Relaxed structures from a DFT study of C on Ge's site at the 90° Shockley partial in Ge (Fd-3m)

They can include metastable forms and reference structures, such as a clean host or a free molecule. Learned potentials proposed many of the starting structures, and made any amorphous part.

The defect in the dipole's cell (CGe575, charge -1), relaxed in r2SCAN:
576
Lattice="19.6782 -19.7375 0.0104 21.9969 19.7375 -0.0297 0 0 16.0607" pbc="T T T"
Ge 20.507 -16.86 0.014
Ge 22.788 -16.022 0.012
Ge 15.731 -13.582 0.014
Ge 22.697 -13.564 0.009
Ge 18.049 -12.747 0.015
Ge 24.976 -12.696 0.007
Ge 11.01 -10.305 0.015
Ge 18.02 -10.278 0.011
Ge 24.95 -10.255 0.003
Ge 20.342 -9.455 0.01
Ge 20.374 -6.991 0.011
Ge 27.265 -7 -0.003
Ge 15.732 -6.16 0.003
Ge 22.699 -6.168 0.007
Ge 29.569 -6.2 0.015
Ge 8.613 -6.149 0.005
Ge 15.837 -3.689 0.003
Ge 22.812 -3.706 0.01
Ge 3.818 -2.881 0.014
Ge 18.211 -2.878 0.004
Ge 25.146 -2.882 0
Ge 18.526 -0.424 0.008
Ge 1.124 0.41 0.027
Ge 20.861 0.417 -0.011
Ge 35.521 2.779 -0.014
Ge 21.155 2.869 -0.002
Ge 14.36 3.022 0.013
Ge 30.621 3.578 0.047
Ge 23.502 3.698 -0.003
Ge 37.82 3.685 -0.007
Ge 16.661 3.773 0.001
Ge 30.651 6.08 0.016
Ge 16.718 6.212 0.003
Ge 23.612 6.159 -0.005
Ge 33 6.926 -0.009
Ge 19.027 7.007 -0.005
Ge 25.954 6.967 -0.002
Ge 25.984 9.438 -0.007
Ge 19.045 9.455 -0.002
Ge 14.435 10.321 -0.011
Ge 21.35 10.279 -0.01
Ge 28.317 10.253 0.005
Ge 21.311 12.735 -0.014
Ge 28.29 12.732 -0.011
Ge 14.402 12.777 0.015
Ge 16.716 13.503 -0.009
Ge 23.616 13.56 -0.017
Ge 23.509 16.021 -0.019
Ge 3.492 -0.416 0.075
Ge 7.951 0.45 0.066
Ge 13.929 0.643 0.271
Ge 32.505 -0.738 0.607
Ge 11.607 0.651 1.298
Ge 34.793 -0.656 1.712
Ge 11.045 3.005 1.835
Ge 12.197 -6.086 1.944
Ge 12.235 -3.581 1.871
Ge 24.345 0.402 1.939
Ge 8.717 7.066 1.936
Ge 17.044 -16.865 2.019
Ge 19.339 -16.022 2.022
Ge 19.235 -13.564 2.019
Ge 26.126 -13.53 1.999
Ge 14.505 -12.804 2.02
Ge 21.538 -12.736 2.016
Ge 14.504 -10.306 2.01
Ge 21.505 -10.278 2.013
Ge 28.377 -10.251 1.983
Ge 16.841 -9.467 2.021
Ge 30.689 -9.494 2.002
Ge 9.84 -9.445 2.025
Ge 23.809 -9.442 2.013
Ge 30.685 -7.077 2.007
Ge 16.876 -6.986 2.023
Ge 23.837 -6.99 2.013
Ge 9.844 -6.934 2.009
Ge 19.221 -6.17 2.021
Ge 26.149 -6.173 2.005
Ge 5.026 -3.694 2.027
Ge 19.333 -3.701 2.024
Ge 26.288 -3.723 1.986
Ge 35.222 -3.041 2.015
Ge 21.684 -2.877 2.014
Ge 28.621 -2.924 2.008
Ge 7.349 -2.832 2.038
Ge 14.681 -2.816 1.99
Ge 28.814 -0.465 1.954
Ge 21.973 -0.421 1.991
Ge 17.496 0.428 2.039
Ge 39.355 0.408 1.979
Ge 4.266 2.882 2.013
Ge 17.721 2.886 2.012
Ge 24.66 2.855 1.992
Ge 34.18 3.507 1.988
Ge 27.056 3.635 1.987
Ge 20.044 3.705 2.009
Ge 6.511 3.766 1.978
Ge 13.274 3.904 1.992
Ge 34.165 6.034 1.988
Ge 27.131 6.118 1.994
Ge 20.147 6.162 2.003
Ge 13.298 6.311 2.006
Ge 29.492 6.912 2.039
Ge 22.468 6.991 2.003
Ge 15.599 7.069 1.998
Ge 29.509 9.418 2.012
Ge 15.593 9.506 2.001
Ge 22.499 9.453 2.001
Ge 17.9 10.281 2.004
Ge 24.821 10.274 1.999
Ge 17.864 12.72 2.008
Ge 24.793 12.742 1.995
Ge 20.146 13.555 1.994
Ge 27.114 13.574 1.997
Ge 20.001 16.004 1.965
Ge 22.292 16.84 1.975
Ge 22.006 19.304 1.994
Ge 32.973 -6.286 2.105
Ge 32.956 -3.872 2.07
Ge 15.183 -0.384 2.082
Ge 4.668 0.431 2.083
Ge 31.733 2.707 2.091
Ge 7.083 -0.359 2.19
Ge 31.125 0.28 2.369
Ge 11.746 -0.358 3.602
Ge 35.752 0.338 3.819
Ge 11.127 -2.766 3.907
Ge 38.167 -0.447 3.932
Ge 27.676 0.368 3.936
Ge 9.888 3.852 3.858
Ge 9.873 6.275 3.92
Ge 20.512 -16.857 4.029
Ge 22.791 -16.016 4.03
Ge 15.728 -13.593 4.022
Ge 22.691 -13.565 4.024
Ge 18.048 -12.757 4.025
Ge 24.978 -12.733 4.017
Ge 11.008 -10.318 4.024
Ge 18.023 -10.288 4.022
Ge 24.939 -10.289 4.017
Ge 20.346 -9.463 4.021
Ge 27.231 -9.471 3.999
Ge 13.336 -9.438 4.01
Ge 20.38 -7 4.02
Ge 27.236 -7.044 4.011
Ge 13.352 -6.931 3.984
Ge 29.546 -6.315 4.013
Ge 22.702 -6.169 4.019
Ge 8.679 -6.064 4.027
Ge 15.714 -6.133 4.028
Ge 29.583 -3.912 4.024
Ge 22.829 -3.712 4.007
Ge 15.795 -3.65 4.036
Ge 8.664 -3.541 4.018
Ge 3.781 -2.893 4.02
Ge 18.193 -2.862 4.036
Ge 25.162 -2.893 3.996
Ge 3.47 -0.427 4.029
Ge 25.362 -0.435 3.982
Ge 1.142 0.417 4.004
Ge 20.881 0.413 4.036
Ge 28.172 2.797 4.029
Ge 35.489 2.81 3.976
Ge 14.296 2.914 3.976
Ge 21.168 2.869 4.013
Ge 7.623 3.012 4.012
Ge 16.604 3.729 4.009
Ge 23.518 3.692 4.003
Ge 37.81 3.674 3.989
Ge 16.692 6.187 4.007
Ge 23.623 6.16 4.005
Ge 33.002 6.906 4.008
Ge 19.008 6.985 4.008
Ge 25.969 6.97 4.001
Ge 12.159 7.073 4.013
Ge 19.033 9.435 4.007
Ge 12.15 9.491 4.021
Ge 26.001 9.451 4.001
Ge 14.462 10.249 4.041
Ge 21.336 10.27 4.006
Ge 28.341 10.283 4.013
Ge 21.301 12.728 4.003
Ge 28.336 12.782 4
Ge 16.718 13.514 4.027
Ge 23.603 13.55 3.999
Ge 23.479 16.007 3.985
Ge 18.889 16.84 3.997
Ge 36.327 -3.784 4.052
Ge 31.812 -3.023 4.145
Ge 18.506 -0.406 4.087
Ge 14.038 0.451 4.058
Ge 30.622 3.531 4.134
Ge 30.653 6.046 4.068
Ge 14.447 12.667 4.081
Ge 8.05 0.622 4.296
Ge 31.252 -0.675 4.698
Ge 10.361 0.637 5.336
Ge 28.935 -0.652 5.745
Ge 39.346 0.403 5.938
Ge 10.924 2.979 5.866
Ge 17.018 -16.871 6.033
Ge 19.321 -16.035 6.037
Ge 19.224 -13.573 6.036
Ge 26.122 -13.516 6.039
Ge 14.554 -12.752 6.03
Ge 21.529 -12.747 6.034
Ge 14.529 -10.272 6.015
Ge 21.494 -10.289 6.033
Ge 28.384 -10.262 6.002
Ge 9.839 -9.457 6.035
Ge 16.862 -9.452 6.028
Ge 23.797 -9.461 6.025
Ge 30.683 -9.464 6.039
Ge 16.893 -6.98 6.023
Ge 23.821 -7.013 6.028
Ge 30.678 -7.044 6.049
Ge 9.844 -6.948 6.029
Ge 19.237 -6.168 6.027
Ge 26.128 -6.208 6.021
Ge 12.192 -6.096 6.008
Ge 26.2 -3.772 6.024
Ge 4.996 -3.716 6.022
Ge 19.363 -3.706 6.026
Ge 12.22 -3.591 5.979
Ge 28.504 -3.028 6.01
Ge 21.721 -2.879 6.026
Ge 35.167 -2.929 6.035
Ge 7.304 -2.83 6.014
Ge 34.897 -0.463 5.951
Ge 21.999 -0.425 6.035
Ge 24.336 0.412 6.016
Ge 4.269 2.892 6.027
Ge 17.701 2.89 6.025
Ge 24.644 2.865 6.019
Ge 34.315 3.647 6.025
Ge 13.233 3.744 5.994
Ge 20.037 3.699 6.016
Ge 27.018 3.67 6.019
Ge 6.519 3.787 6.04
Ge 27.117 6.14 6.018
Ge 34.232 6.125 6.014
Ge 13.267 6.19 6.004
Ge 20.141 6.16 6.017
Ge 29.476 6.931 6.049
Ge 8.731 7.044 5.956
Ge 15.572 6.995 6.027
Ge 22.466 6.982 6.013
Ge 15.591 9.433 6.045
Ge 22.494 9.446 6.013
Ge 29.503 9.428 6.023
Ge 17.894 10.244 6.019
Ge 24.818 10.261 6.01
Ge 17.868 12.684 6.017
Ge 24.785 12.729 6.005
Ge 20.145 13.552 6.012
Ge 27.103 13.556 6.005
Ge 20.049 16.009 6.009
Ge 22.329 16.846 6.005
Ge 22.033 19.313 5.977
Ge 32.976 -6.268 6.092
Ge 32.952 -3.85 6.149
Ge 14.634 -2.815 6.066
Ge 6.8 -0.39 6.124
Ge 4.495 0.424 6.064
Ge 17.322 0.44 6.094
Ge 31.993 2.776 6.139
Ge 14.897 -0.344 6.198
Ge 32.617 0.365 6.428
Ge 10.228 -0.391 7.614
Ge 10.847 -2.805 7.911
Ge 27.971 0.329 7.859
Ge 36.043 0.375 7.922
Ge 9.89 3.84 7.907
Ge 20.503 -16.862 8.047
Ge 22.785 -16.023 8.043
Ge 15.737 -13.573 8.046
Ge 22.695 -13.565 8.041
Ge 18.054 -12.741 8.046
Ge 24.974 -12.697 8.038
Ge 11.011 -10.31 8.045
Ge 18.024 -10.273 8.042
Ge 24.949 -10.255 8.036
Ge 13.346 -9.461 8.025
Ge 20.347 -9.452 8.041
Ge 27.25 -9.436 8.011
Ge 13.378 -6.971 7.999
Ge 20.379 -6.988 8.041
Ge 27.273 -6.997 8.03
Ge 8.611 -6.15 8.034
Ge 15.732 -6.16 8.032
Ge 22.706 -6.165 8.038
Ge 36.318 -3.805 8.013
Ge 8.522 -3.672 8.021
Ge 15.839 -3.689 8.03
Ge 22.835 -3.704 8.046
Ge 18.215 -2.876 8.029
Ge 25.179 -2.884 8.046
Ge 18.528 -0.421 8.036
Ge 25.542 -0.439 7.963
Ge 38.343 -0.442 7.984
Ge 20.865 0.417 8.019
Ge 28.218 2.797 7.989
Ge 35.526 2.81 8.037
Ge 7.673 2.914 8.022
Ge 21.156 2.869 8.027
Ge 14.358 3.024 8.044
Ge 23.504 3.696 8.026
Ge 37.828 3.698 8.029
Ge 16.658 3.78 8.037
Ge 30.658 6.06 8.05
Ge 16.714 6.221 8.045
Ge 23.612 6.158 8.024
Ge 9.865 6.262 7.964
Ge 33.002 6.918 8.023
Ge 12.163 7.038 8.008
Ge 19.026 7.007 8.028
Ge 25.955 6.965 8.027
Ge 25.983 9.436 8.022
Ge 12.158 9.459 8.018
Ge 19.043 9.453 8.032
Ge 28.318 10.249 8.031
Ge 21.346 10.281 8.023
Ge 21.309 12.739 8.022
Ge 28.289 12.73 8.017
Ge 16.719 13.501 8.014
Ge 23.614 13.56 8.017
Ge 23.496 16.02 8.025
Ge 18.885 16.829 8.017
Ge 29.58 -6.196 8.055
Ge 29.623 -3.752 8.067
Ge 3.808 -2.884 8.052
Ge 3.487 -0.419 8.109
Ge 1.12 0.408 8.061
Ge 7.949 0.446 8.096
Ge 30.633 3.55 8.086
Ge 14.455 10.26 8.056
Ge 14.43 12.69 8.09
Ge 31.93 -3.004 8.237
Ge 13.928 0.644 8.302
Ge 32.491 -0.662 8.711
Ge 11.606 0.65 9.33
Ge 34.798 -0.646 9.745
Ge 12.235 -3.581 9.899
Ge 11.045 3.005 9.868
Ge 26.127 -13.528 10.029
Ge 21.539 -12.735 10.048
Ge 14.504 -10.305 10.041
Ge 21.507 -10.277 10.045
Ge 28.38 -10.248 10.014
Ge 30.692 -9.489 10.034
Ge 23.811 -9.441 10.047
Ge 30.688 -7.072 10.048
Ge 23.839 -6.989 10.045
Ge 9.844 -6.934 10.037
Ge 19.222 -6.169 10.049
Ge 26.151 -6.17 10.039
Ge 12.198 -6.087 9.973
Ge 19.334 -3.701 10.049
Ge 35.22 -3.034 10.044
Ge 21.685 -2.876 10.04
Ge 14.681 -2.816 10.017
Ge 28.832 -0.463 10.004
Ge 21.978 -0.422 10.02
Ge 24.354 0.401 9.97
Ge 39.357 0.409 10.023
Ge 4.267 2.883 10.043
Ge 17.721 2.886 10.043
Ge 24.662 2.855 10.022
Ge 34.177 3.509 10.042
Ge 27.057 3.634 10.02
Ge 20.044 3.705 10.038
Ge 6.511 3.767 10.008
Ge 13.273 3.904 10.026
Ge 34.165 6.036 10.027
Ge 27.132 6.117 10.024
Ge 20.147 6.162 10.035
Ge 13.299 6.311 10.042
Ge 22.468 6.99 10.031
Ge 8.718 7.068 9.967
Ge 29.509 9.418 10.038
Ge 22.499 9.453 10.031
Ge 17.899 10.282 10.041
Ge 24.822 10.274 10.028
Ge 17.862 12.721 10.037
Ge 24.792 12.741 10.026
Ge 20.144 13.556 10.033
Ge 27.114 13.573 10.027
Ge 22.29 16.84 10.037
Ge 22.007 19.304 10.035
Ge 17.045 -16.864 10.057
Ge 19.339 -16.021 10.056
Ge 19.235 -13.563 10.051
Ge 14.506 -12.803 10.052
Ge 16.842 -9.466 10.052
Ge 9.84 -9.445 10.053
Ge 16.877 -6.985 10.052
Ge 32.977 -6.278 10.14
Ge 5.026 -3.694 10.059
Ge 26.291 -3.72 10.065
Ge 28.624 -2.921 10.119
Ge 7.349 -2.832 10.069
Ge 15.183 -0.384 10.111
Ge 4.668 0.431 10.113
Ge 17.496 0.428 10.067
Ge 29.493 6.912 10.064
Ge 15.6 7.068 10.057
Ge 15.594 9.506 10.082
Ge 19.998 16.004 10.051
Ge 7.083 -0.359 10.221
Ge 31.726 2.709 10.164
Ge 32.964 -3.863 10.292
Ge 31.129 0.281 10.491
Ge 11.747 -0.359 11.633
Ge 11.13 -2.767 11.936
Ge 35.732 0.308 11.874
Ge 9.89 3.86 11.891
Ge 24.981 -12.729 12.048
Ge 24.944 -10.287 12.049
Ge 27.236 -9.466 12.031
Ge 13.336 -9.435 12.04
Ge 27.232 -7.042 12.044
Ge 13.353 -6.929 12.014
Ge 22.696 -6.17 12.049
Ge 22.807 -3.713 12.043
Ge 8.668 -3.541 12.047
Ge 25.13 -2.89 12.041
Ge 25.364 -0.433 12.019
Ge 38.154 -0.446 11.971
Ge 1.148 0.42 12.038
Ge 27.682 0.368 11.978
Ge 35.484 2.791 12.024
Ge 14.297 2.911 12.007
Ge 21.168 2.869 12.042
Ge 7.626 3.017 12.042
Ge 16.607 3.721 12.045
Ge 23.517 3.694 12.031
Ge 37.804 3.668 12.025
Ge 16.697 6.177 12.049
Ge 23.623 6.161 12.033
Ge 9.877 6.285 11.952
Ge 33.001 6.916 12.041
Ge 19.01 6.986 12.041
Ge 25.969 6.972 12.029
Ge 12.162 7.083 12.047
Ge 19.035 9.436 12.041
Ge 26.003 9.452 12.03
Ge 21.339 10.268 12.039
Ge 28.341 10.285 12.039
Ge 21.302 12.725 12.037
Ge 28.337 12.783 12.029
Ge 23.605 13.549 12.032
Ge 23.491 16.007 12.028
Ge 20.516 -16.855 12.061
Ge 22.795 -16.013 12.061
Ge 15.724 -13.598 12.053
Ge 22.694 -13.562 12.055
Ge 18.045 -12.759 12.056
Ge 11.009 -10.311 12.055
Ge 18.021 -10.291 12.053
Ge 20.343 -9.465 12.052
Ge 20.376 -7.001 12.05
Ge 29.541 -6.312 12.052
Ge 8.681 -6.063 12.056
Ge 15.715 -6.132 12.057
Ge 29.664 -3.917 12.12
Ge 36.23 -3.784 12.129
Ge 15.793 -3.65 12.063
Ge 3.79 -2.89 12.057
Ge 18.189 -2.863 12.061
Ge 3.475 -0.424 12.063
Ge 18.505 -0.409 12.114
Ge 14.039 0.449 12.089
Ge 20.88 0.414 12.063
Ge 28.168 2.801 12.066
Ge 30.648 6.071 12.103
Ge 12.155 9.504 12.055
Ge 14.444 10.313 12.108
Ge 16.711 13.522 12.051
Ge 18.818 16.839 12.071
Ge 30.607 3.567 12.173
Ge 14.416 12.758 12.164
Ge 8.052 0.627 12.326
Ge 31.958 -3.13 12.51
Ge 31.273 -0.739 12.819
Ge 10.363 0.639 13.366
Ge 28.926 -0.675 13.789
Ge 10.925 2.982 13.896
Ge 14.529 -10.27 14.045
Ge 28.417 -10.217 14.033
Ge 12.193 -6.094 14.038
Ge 12.222 -3.59 14.01
Ge 28.474 -3.047 14.04
Ge 7.313 -2.828 14.044
Ge 34.809 -0.535 13.973
Ge 24.325 0.418 14.044
Ge 39.346 0.404 13.966
Ge 24.639 2.87 14.05
Ge 13.235 3.746 14.024
Ge 20.039 3.697 14.046
Ge 27.114 6.147 14.049
Ge 34.233 6.136 14.045
Ge 13.268 6.192 14.034
Ge 20.144 6.159 14.047
Ge 22.469 6.98 14.043
Ge 8.75 7.078 13.986
Ge 22.499 9.443 14.043
Ge 17.893 10.251 14.049
Ge 24.822 10.26 14.04
Ge 17.86 12.692 14.046
Ge 24.788 12.728 14.035
Ge 20.14 13.551 14.042
Ge 27.107 13.556 14.035
Ge 20.039 16.007 14.038
Ge 22.322 16.848 14.035
Ge 22.033 19.315 14.007
Ge 17.022 -16.871 14.063
Ge 19.323 -16.034 14.067
Ge 19.224 -13.574 14.067
Ge 26.139 -13.495 14.069
Ge 14.555 -12.748 14.061
Ge 21.528 -12.747 14.064
Ge 21.491 -10.29 14.063
Ge 9.839 -9.452 14.065
Ge 16.861 -9.451 14.058
Ge 23.795 -9.464 14.055
Ge 30.727 -9.395 14.069
Ge 16.892 -6.98 14.054
Ge 23.812 -7.017 14.058
Ge 30.733 -6.952 14.078
Ge 9.845 -6.944 14.06
Ge 19.234 -6.168 14.057
Ge 26.116 -6.215 14.052
Ge 32.971 -5.91 14.135
Ge 26.174 -3.781 14.053
Ge 5.01 -3.715 14.052
Ge 19.348 -3.706 14.056
Ge 34.838 -3.059 14.083
Ge 21.698 -2.877 14.056
Ge 14.635 -2.816 14.097
Ge 21.991 -0.425 14.064
Ge 4.504 0.433 14.094
Ge 17.324 0.433 14.124
Ge 4.279 2.903 14.057
Ge 17.705 2.879 14.055
Ge 27.012 3.678 14.05
Ge 34.313 3.66 14.055
Ge 6.53 3.802 14.07
Ge 15.571 7.003 14.057
Ge 29.469 6.951 14.081
Ge 15.588 9.446 14.076
Ge 29.5 9.441 14.055
C 32.956 -3.847 14.18
Ge 6.806 -0.388 14.154
Ge 14.898 -0.346 14.228
Ge 31.983 2.82 14.166
Ge 32.596 0.424 14.474
Ge 10.229 -0.39 15.644
Ge 32.062 -3.124 15.935
Ge 10.85 -2.804 15.943
Ge 27.951 0.331 15.881
Ge 36.018 0.328 15.918
Ge 9.892 3.846 15.936
Ge 27.252 -9.435 16.04
Ge 13.378 -6.97 16.03
Ge 29.684 -3.766 16.032
Ge 36.233 -3.811 16.006
Ge 25.524 -0.438 15.989
Ge 38.33 -0.443 16.002
Ge 28.212 2.8 16.015
Ge 9.869 6.269 15.993
Ge 12.166 7.047 16.034
Ge 12.16 9.47 16.044
Ge 18.823 16.828 16.006
Ge 13.346 -9.459 16.056
Ge 8.526 -3.671 16.053
Ge 7.676 2.918 16.052
